Relaxed surfaces of YScBi2O8 (C2/c)

Miller indices refer to the conventional cell with roughly a = 10.1 Å, b = 11.4 Å, c = 5.4 Å, beta = 94.0°. A slab's termination, or an adsorbate's site, needn't be the most stable one. Unless it was free, the lattice is the bulk crystal's, which may come from another functional.

A (201) slab (12 Bi, 48 O, 6 Sc and 6 Y atoms), relaxed in r2SCAN+rVV10:
72
Lattice="9.5166 0 0 2.6837 9.1304 0 0 0 24.9312" pbc="T T F"
O 9.863 2.185 7.334
O 8.985 3.361 7.575
Bi 8.335 0.478 7.906
Bi 4.81 4.849 7.936
O 4.338 0.384 8.027
O 6.911 5.267 7.993
O 5.859 8.674 7.956
O 3.36 3.029 8.283
Sc 1.428 3.566 8.318
O 1.858 5.5 8.26
Y 7.642 7.262 8.316
O 9.721 7.874 8.278
O 2.681 8.359 9.205
O 7.618 1.55 9.503
O 4.502 6.188 9.47
O 5.512 3.612 9.616
Y 7.836 3.844 9.583
Bi 10.81 6.76 9.745
Bi 4.252 1.872 9.772
Sc 4.707 8.19 9.827
O 8.777 5.976 9.966
O 10.109 3.404 10.108
O 2.308 1.077 10.171
O 6.802 7.934 10.208
O 9.85 8.078 11.207
O 5.383 1.14 11.327
O 3.459 3.097 11.427
O 2.131 5.792 11.354
Sc 7.46 1.005 11.53
Y 4.381 5.209 11.504
Bi 1.46 2.415 11.653
O 7.863 3.039 11.728
O 6.631 5.509 11.743
Bi 7.981 7.169 11.669
O 4.377 7.567 11.723
O 9.527 0.855 11.909
O 8.949 5.851 13.022
O 2.329 1.197 13.188
O 1.098 3.667 13.203
O 7.266 8.269 13.208
Bi 7.501 4.29 13.278
Bi 3.663 8.667 13.262
Y 4.579 1.497 13.427
Sc 11.017 5.701 13.401
O 5.501 3.608 13.504
O 6.83 0.914 13.578
O 3.577 5.566 13.604
O 11.311 7.758 13.724
O 4.842 7.902 14.723
O 8.368 3.301 14.823
O 6.653 5.629 14.761
O 9.7 0.73 14.965
Sc 6.937 7.646 15.104
Bi 4.708 4.834 15.159
Bi 10.351 9.076 15.187
Y 1.125 2.861 15.348
O 3.448 3.094 15.316
O 10.859 5.155 15.428
O 4.459 0.517 15.461
O 8.963 7.477 15.726
Sc 7.532 3.14 16.613
O 5.6 3.677 16.649
Y 4.002 8.574 16.615
O 7.102 1.205 16.671
O 11.44 7.962 16.653
O 2.049 1.439 16.938
O 4.622 6.321 16.904
Bi 4.15 1.857 16.995
Bi 10.142 6.228 17.025
O 5.785 7.161 16.975
O 9.491 3.345 17.356
O 8.613 4.52 17.598

A (22-1) slab (16 Bi, 64 O, 8 Sc and 8 Y atoms), relaxed in r2SCAN+rVV10:
96
Lattice="7.6078 0 0 -1.4262 12.8208 0 0 0 27.6014" pbc="T T F"
O 5.04 9.909 7.681
O 3.936 7.004 7.978
O 5.255 0.01 8.164
O 0.481 1.313 8.209
O 2.097 3.902 8.234
O 0.463 6.505 8.299
O 6.397 3.828 8.737
Bi 5.515 8.114 8.74
O 1.999 10.231 8.716
Sc 6.164 1.698 8.78
O 4.159 2.493 8.989
Y 1.972 7.946 9.033
Bi 3.899 11.03 9.021
Bi 2.186 1.899 9.097
Y 4.258 4.806 9.086
O -0.25 8.983 9.063
Bi 0.527 4.788 9.339
Sc 0.171 10.99 9.445
O 5.666 6.395 9.885
O 5.844 11.627 9.925
O 1.08 12.809 9.85
O 4.129 9.003 10.024
O 2.487 5.808 10.127
O 1.12 3.022 10.529
O 6.173 1.453 10.803
O 3.485 11.464 11.1
O 4.86 4.348 11.305
O 1.774 8.18 11.29
O 0.157 5.535 11.355
O 0.366 10.73 11.416
Bi 5.346 12.434 11.812
O 3.195 1.823 11.918
Sc 5.823 6.148 11.905
O 6.219 8.21 12.024
Y 1.671 12.412 12.149
Bi 2.059 6.118 12.161
Bi 5.068 2.565 12.259
Y 4.032 9.124 12.271
O 0.911 0.505 12.358
O 3.927 6.889 12.45
Sc 1.299 2.562 12.54
Bi 0.36 9.049 12.6
O 5.382 10.775 12.994
O 5.337 0.537 13.121
O 6.965 3.191 13.078
O 2.259 4.32 13.085
O 2.212 10.087 13.296
O 0.948 7.256 13.611
O 5.93 5.794 13.991
O 4.666 2.963 14.306
O 4.619 8.73 14.517
O -0.087 9.858 14.524
O 1.541 12.512 14.481
O 1.496 2.274 14.607
Bi 6.518 4 15.001
Sc 5.579 10.488 15.061
O 2.95 6.16 15.152
O 5.966 12.545 15.244
Y 2.846 3.925 15.33
Bi 1.809 10.485 15.342
Bi 4.819 6.931 15.441
Y 5.207 0.637 15.452
O 0.659 4.84 15.577
Sc 1.055 6.902 15.697
O 3.683 11.226 15.684
Bi 1.532 0.615 15.789
O 6.511 2.319 16.186
O 6.721 7.515 16.246
O 5.103 4.87 16.312
O 2.017 8.702 16.297
O 3.392 1.586 16.501
O 0.705 11.597 16.798
O 5.757 10.027 17.073
O 4.39 7.242 17.474
O 2.748 4.047 17.578
O 1.033 1.422 17.676
O 1.212 6.654 17.717
O 5.798 0.24 17.751
Sc 6.706 2.059 18.156
Bi 6.351 8.262 18.263
O 7.128 4.067 18.539
Y 2.62 8.243 18.515
Bi 4.691 11.151 18.504
Bi 2.978 2.02 18.581
Y 4.906 5.104 18.568
O 2.719 10.557 18.613
Sc 0.714 11.352 18.822
O 4.879 2.819 18.885
Bi 1.363 4.935 18.861
O 0.481 9.222 18.864
O 6.415 6.545 19.302
O 3.048 0.219 19.437
O 4.781 9.147 19.368
O -1.211 11.736 19.392
O 2.942 6.045 19.624
O 1.838 3.141 19.921

A (221) slab (16 Bi, 64 O, 8 Sc and 8 Y atoms), relaxed in r2SCAN+rVV10:
96
Lattice="7.6078 0 0 0.4526 13.4542 0 0 0 28.748" pbc="T T F"
O 6.38 5.038 8.435
O 7.088 3.884 8.537
O 1.588 12.937 8.891
O 6.837 9.074 9.043
O 3.811 10.358 8.986
O 3.067 2.797 9.228
O 5.545 12.706 9.315
O 1.059 6.34 9.509
Bi 1.544 4.245 9.738
Bi 5.701 10.591 9.742
Sc 2.021 11.021 9.74
Y 2.977 0.627 9.874
Bi 3.069 7.477 9.897
Y 5.102 3.87 9.951
Bi 6.997 0.075 10.096
Sc 6.943 7.289 10.169
O 5.545 1.697 10.334
O 3.383 5.28 10.256
O 7.624 11.45 10.413
O 0.915 1.348 10.719
O 5.044 7.692 10.655
O 1.842 9.238 10.707
O 6.643 5.2 11.027
O 2.94 12.133 11.113
O 1.525 3.825 11.732
O 5.425 10.424 11.741
O 3.288 1.198 11.976
O 7.268 7.928 12.049
O 2.802 7.263 12.133
O 6.804 13.401 12.154
O 4.755 3.674 12.269
Bi 5.176 1.622 12.658
Sc 1.399 1.934 12.661
Bi 1.404 8.764 12.707
Y 5.048 8.405 12.783
Y 2.96 5.067 12.888
O 7.051 2.638 13.033
Bi 6.697 4.743 13.019
O 0.97 10.849 12.97
Sc 6.605 11.518 13.108
Bi 2.868 11.802 13.136
O 5.164 6.185 13.41
O 3.275 9.746 13.433
O 1.337 0.103 13.687
O 0.807 5.573 13.733
O 4.745 12.351 13.675
O 2.418 3.041 14.086
O 6.413 9.678 14.081
O 4.946 1.414 14.662
O 1.404 8.231 14.667
O 7.01 12.336 15.015
O 6.028 4.351 15.061
O 3.072 5.558 15.073
O 4.542 8.163 15.315
O 2.653 11.723 15.338
Bi 4.949 6.106 15.613
Sc 1.212 6.391 15.641
O 0.313 1.817 15.715
Bi 1.121 13.166 15.729
O 6.848 7.059 15.778
Y 4.858 12.842 15.86
Bi 6.413 9.145 16.041
Y 2.769 9.504 15.965
Sc 5.965 2.52 16.087
Bi 2.188 2.833 16.09
O 2.61 0.78 16.479
O 1.013 4.507 16.594
O 5.015 10.645 16.615
O 0.549 9.981 16.699
O 4.077 3.256 16.772
O 5.839 0.629 17.016
O 2.392 7.484 17.007
O 4.877 5.775 17.635
O 1.174 12.708 17.721
O 6.45 3.106 18.029
O 5.975 8.671 18.041
O 2.773 10.217 18.093
O 7.801 6.459 18.335
O 1.819 2.757 18.414
O 4.434 12.629 18.492
Sc 0.874 10.619 18.579
Bi 0.367 4.379 18.652
Y 2.263 0.584 18.797
Y 4.387 3.828 18.874
Bi 4.748 10.432 18.851
Bi 5.821 0.21 19.01
Sc 5.796 6.887 19.008
Bi 2.116 7.317 19.006
O 6.758 11.568 19.239
O 2.272 5.203 19.433
O 4.298 1.657 19.521
O 0.98 8.835 19.705
O 4.006 7.55 19.762
O 6.229 4.971 19.857
O 0.276 0.57 20.211
O 1.437 12.87 20.313

A (110) slab (8 Bi, 32 O, 4 Sc and 4 Y atoms), relaxed in r2SCAN+rVV10:
48
Lattice="5.3836 0 0 0.344 7.6001 0 0 0 29.228" pbc="T T F"
O 0.885 5.151 7.619
O 3.296 2.261 7.87
O 0.369 2.207 8.261
Bi 4.654 3.958 8.267
O 3.714 6.132 8.297
Sc 4.396 0.585 8.439
O 0.812 0.046 9.294
Bi 1.952 5.774 9.439
O 3.22 3.995 9.809
Y 1.807 2.186 9.872
O 0.484 4.346 10.095
O 3.489 0.751 10.203
O 2.627 5.929 11.406
O 0.294 2.034 11.642
Y 4.35 4.492 11.841
Bi 4.075 0.761 12.192
O 2.972 2.654 12.165
O 5.342 6.567 12.184
Sc 1.69 6.087 13.247
O 2.269 0.385 13.254
O 0.699 4.235 13.279
Bi 1.37 2.333 13.548
O 3.401 5.099 13.897
O 4.964 1.303 14.079
O 0.764 6.297 15.149
O 2.326 2.501 15.331
Bi 4.358 5.267 15.68
O 5.029 3.365 15.949
Sc 4.038 1.513 15.981
O 3.458 7.215 15.974
O 0.386 1.033 17.044
Bi 1.653 6.839 17.036
O 2.756 4.946 17.063
Y 1.378 3.108 17.387
O 5.434 5.566 17.586
O 3.101 1.671 17.822
O 2.238 6.849 19.025
O 5.243 3.254 19.133
O 2.508 3.605 19.419
Y 3.921 5.414 19.356
Bi 3.776 1.826 19.789
O 4.916 7.554 19.934
Sc 1.332 7.015 20.789
O 2.013 1.468 20.931
Bi 1.073 3.642 20.961
O 5.359 5.393 20.967
O 2.431 5.339 21.358
O 4.842 2.449 21.609

A (22-1) slab (24 Bi, 96 O, 12 Sc and 12 Y atoms), relaxed in r2SCAN+rVV10 with the first 48 atoms held:
144
Lattice="7.6078 0 0 -1.4262 12.8208 0 0 0 33.927" pbc="T T F"
O 5.949 5.786 13.976
O 4.671 2.97 14.3
O 4.629 8.725 14.523
O -0.101 9.876 14.535
O 1.536 12.519 14.476
O 1.495 2.282 14.607
Bi 6.534 3.973 14.998
Sc 5.565 10.508 15.067
O 2.955 6.153 15.157
O 5.964 12.55 15.212
Y 2.845 3.919 15.341
Y 5.215 0.66 15.423
Bi 4.831 6.911 15.409
Bi 1.803 10.488 15.355
O 0.67 4.849 15.552
O 3.679 11.246 15.607
Sc 1.069 6.891 15.698
Bi 1.526 0.605 15.766
O 6.565 2.297 16.157
O 6.735 7.523 16.229
O 2.005 8.675 16.241
O 5.098 4.88 16.288
O 3.39 1.608 16.465
O 0.685 11.613 16.789
O 5.706 10.136 17.138
O 4.427 7.32 17.462
O 2.719 4.048 17.639
O 5.812 0.254 17.686
O 1.082 1.405 17.698
O 1.252 6.632 17.77
Sc 6.748 2.037 18.229
Bi 6.291 8.323 18.161
O 2.712 10.503 18.32
O 7.147 4.079 18.375
Bi 2.986 2.017 18.518
Y 2.602 8.269 18.504
Y 4.972 5.01 18.586
Bi 4.587 11.261 18.572
O 0.427 9.199 18.715
O 4.862 2.775 18.77
Bi 1.283 4.955 18.929
Sc 0.825 11.241 18.86
O 6.322 6.647 19.32
O 3.188 0.204 19.404
O -1.116 11.873 19.392
O 4.855 9.23 19.451
O 3.147 5.958 19.627
O 1.868 3.142 19.951
O 5.034 9.91 7.682
O 3.932 7.005 7.978
O 5.254 0.008 8.163
O 0.483 1.313 8.204
O 2.1 3.904 8.233
O 0.467 6.504 8.301
O 6.398 3.829 8.735
Bi 5.511 8.116 8.738
O 1.996 10.229 8.72
Sc 6.166 1.697 8.775
O 4.16 2.494 8.987
Y 1.97 7.946 9.041
Bi 3.895 11.03 9.023
Bi 2.189 1.897 9.094
Y 4.258 4.807 9.083
O -0.254 8.982 9.061
Bi 0.529 4.786 9.338
Sc 0.169 10.988 9.45
O 5.666 6.398 9.881
O 5.842 11.627 9.925
O 1.079 12.808 9.851
O 4.128 9.001 10.028
O 2.49 5.809 10.132
O 1.123 3.022 10.525
O 6.175 1.452 10.795
O 3.485 11.46 11.103
O 4.859 4.352 11.297
O 1.77 8.177 11.3
O 0.158 5.533 11.355
O 0.362 10.729 11.42
Bi 5.347 12.435 11.811
O 3.196 1.824 11.913
Sc 5.826 6.15 11.897
O 6.219 8.21 12.033
Bi 5.069 2.569 12.248
Bi 2.057 6.118 12.165
Y 1.67 12.411 12.151
Y 4.026 9.127 12.275
O 0.911 0.507 12.358
Sc 1.302 2.564 12.534
O 3.927 6.889 12.467
Bi 0.357 9.053 12.617
O 5.379 10.774 12.996
O 5.334 0.542 13.107
O 6.968 3.188 13.061
O 2.267 4.318 13.09
O 2.201 10.08 13.302
O 0.946 7.251 13.623
O 6.871 1.677 20.304
O 4.19 11.669 20.625
O 5.55 4.61 20.837
O 2.483 8.387 20.82
O 0.849 5.741 20.866
O 1.011 10.975 20.931
Bi 6.034 12.696 21.31
Sc 6.515 6.365 21.393
O 3.89 2.039 21.46
O -0.702 8.422 21.569
Bi 2.748 6.36 21.679
Y 2.365 12.622 21.652
Bi 5.76 2.81 21.762
Y 4.721 9.338 21.776
O 1.598 0.718 21.894
Sc 1.992 2.778 22.03
O 4.621 7.104 22.014
Bi 1.044 9.314 22.116
O 6.028 11.02 22.507
O 6.047 0.752 22.627
O 0.051 3.395 22.572
O 2.958 4.576 22.63
O 2.906 10.289 22.824
O 1.642 7.477 23.132
O 6.694 5.906 23.402
O 5.327 3.119 23.795
O 2.263 12.748 23.899
O 2.151 2.531 24.046
O 0.549 10.122 24.002
O 5.312 8.941 24.076
Sc 6.222 10.761 24.477
Bi -0.32 4.142 24.589
Y 3.559 4.121 24.844
Bi 5.628 7.032 24.833
Y 5.848 0.983 24.886
O 3.657 6.435 24.94
Bi 2.496 10.719 24.904
O -0.963 12.767 24.866
Bi 2.306 0.812 25.189
O 1.419 5.099 25.192
Sc 1.651 7.232 25.152
O 4.394 11.52 25.207
O -0.258 2.425 25.626
O 5.717 5.024 25.694
O -0.274 7.615 25.723
O 2.564 8.92 25.764
O 3.885 1.923 25.949
O 1.357 11.839 26.245
